Relaxed point defects in PtZn (P4/mmm)

Each is one defect in a periodic cell, named by the atoms that it adds and removes. Nearby atoms may have rearranged, and its site needn't be the most stable one. Unless it was free, the lattice is the bulk crystal's, which may come from another functional.

One Zn vacancy (Pt32Zn31), relaxed in r2SCAN:
63
Lattice="-5.71 -5.71 6.9426 -5.71 5.71 6.9426 -22.8399 0 13.8853" pbc="T T T"
Pt -2.846 0.009 3.459
Zn -7.137 -1.427 5.207
Zn -4.282 -1.42 5.192
Zn -7.13 1.427 5.222
Zn -4.282 1.427 5.207
Pt -5.694 -2.87 6.92
Pt -8.556 -2.864 6.955
Pt -11.426 -0.006 6.957
Pt -8.559 -0.006 6.957
Pt -8.559 2.861 6.957
Zn -9.992 -4.282 8.678
Zn -9.992 -1.433 8.678
Zn -9.992 1.427 8.678
Pt -14.29 -2.87 10.437
Pt -11.429 -2.864 10.401
Pt -8.556 -2.864 10.401
Pt -14.284 -0.009 10.401
Pt -11.426 -0.006 10.4
Pt -8.559 -0.006 10.4
Pt -11.426 2.861 10.4
Pt -8.559 2.861 10.4
Zn -18.557 -1.427 12.15
Zn -12.847 -1.427 12.15
Zn -9.992 -1.435 12.135
Zn -15.702 1.427 12.15
Zn -12.855 1.427 12.135
Zn -9.992 1.427 12.137
Zn -15.702 -4.282 12.162
Zn -15.702 -1.42 12.165
Zn -15.702 4.275 12.165
Pt -19.994 -2.846 13.898
Pt -17.136 -2.849 13.899
Pt -20 0.015 13.862
Pt -17.139 0.009 13.898
Pt -14.266 0.009 13.898
Pt -11.404 0.015 13.862
Pt -17.139 2.846 13.898
Zn -21.412 -4.282 15.621
Zn -18.563 -4.282 15.621
Zn -24.242 -1.402 15.621
Zn -18.583 -1.402 15.621
Zn -15.702 -1.422 15.621
Zn -21.412 -1.319 15.621
Zn -24.159 1.427 15.621
Zn -18.666 1.427 15.621
Zn -21.412 4.174 15.621
Zn -18.583 4.257 15.621
Pt -22.831 -2.846 17.344
Pt -19.994 -2.846 17.344
Pt -17.139 0.009 17.344
Pt -22.824 0.015 17.379
Pt -20 0.015 17.379
Pt -22.824 2.84 17.379
Zn -24.26 -4.282 19.077
Zn -24.267 -1.427 19.092
Zn -24.275 1.427 19.107
Pt -25.71 -2.87 20.805
Pt -28.541 -0.009 20.84
Pt -25.704 -0.009 20.84
Pt -28.541 2.864 20.84
Zn -29.952 -1.453 22.564
Zn -29.971 1.427 22.564
Pt -28.541 -0.009 24.287
